NaZn2AlTe4 (I-42m)

This crystal was derived from AgZn2AlTe4 (I-42m; itself a constructed crystal) by replacing Ag by Na.

r2SCAN: meta-GGA DFT (our DFT code), gave the structure
HSE06: hybrid DFT (our DFT code), relaxed for itself
PBEsol: plane-wave DFT (our DFT code), relaxed for itself
PET-OMat-S: machine-learned potential, relaxed for itself

Computing times, on virtual CPUs of a shared AMD EPYC server
Method | k-points | One run
r2SCAN (our DFT code) | 5×5×5 | 67 s on 1 CPU
PBEsol (our DFT code) | 5×5×5 | 39 s on 1 CPU
mBJ (VASP) | 5×5×5 | not given
HSE06 (our DFT code) | 3×3×3 | 76 s on 1 CPU
HISS (our DFT code) | 3×3×3 | 73 s on 1 CPU
PET-OMat-S | n/a | under 1 s on 1 CPU
One run is the wall time to compute the 8-atom cell from scratch, at fixed geometry with those k-points, plus any analysis of its bands, orbitals and charges, which differs between methods. Semilocal runs correct the energies, forces and stresses of HSE06 (our DFT code) and HISS (our DFT code) for a coarse k-mesh, and a single run's time leaves them out.

Spin-orbit coupling is left out of the properties listed below, though the crystal holds Te. The HSE06 k-mesh is coarse, which can put its gap about 0.05 eV off.

The crystal is tetragonal (I-42m). Its primitive cell in fractional coordinates:
a, b, c = 7.563, 7.563, 7.563 Å; α, β, γ = 129.66°, 129.66°, 73.96°
Al 0.5 0.5 0
Zn 0.25 0.75 0.5
Zn 0.75 0.25 0.5
Na 0 0 0
Te 0.1389 0.5963 0
Te 0.4037 0.4037 0.5426
Te 0.5963 0.1389 0
Te 0.8611 0.8611 0.4574

Na has 4 Te at 2.94 Å; Al has 4 Te at 2.62 Å; Zn has 4 Te at 2.69 Å.

Band gap (eV): r2SCAN gives 1.72, HSE06 gives 2.10, PBEsol gives 1.23
Formation energy (eV/atom): r2SCAN gives −0.650, HSE06 gives −0.677, PBEsol gives −0.462, PET-OMat-S gives −0.542
Volume per atom (Å³): r2SCAN gives 31.26, HSE06 gives 31.51, PBEsol gives 30.68, PET-OMat-S gives 32.26
Mean static permittivity: r2SCAN gives 9.5
Bulk modulus (GPa): HSE06 gives 38, PBEsol gives 39, PET-OMat-S gives 34
Harmonic-mean electron mass (m_e): r2SCAN gives 0.157, HSE06 gives 0.155, PBEsol gives 0.125
Harmonic-mean hole mass (m_e): r2SCAN gives 0.36, HSE06 gives 0.36, PBEsol gives 0.29

In r2SCAN the gap is direct; the valence edge is mainly Te p; the conduction edge is mainly Zn s and Te s.

At 0 K, r2SCAN finds no imaginary vibration at the zone centre.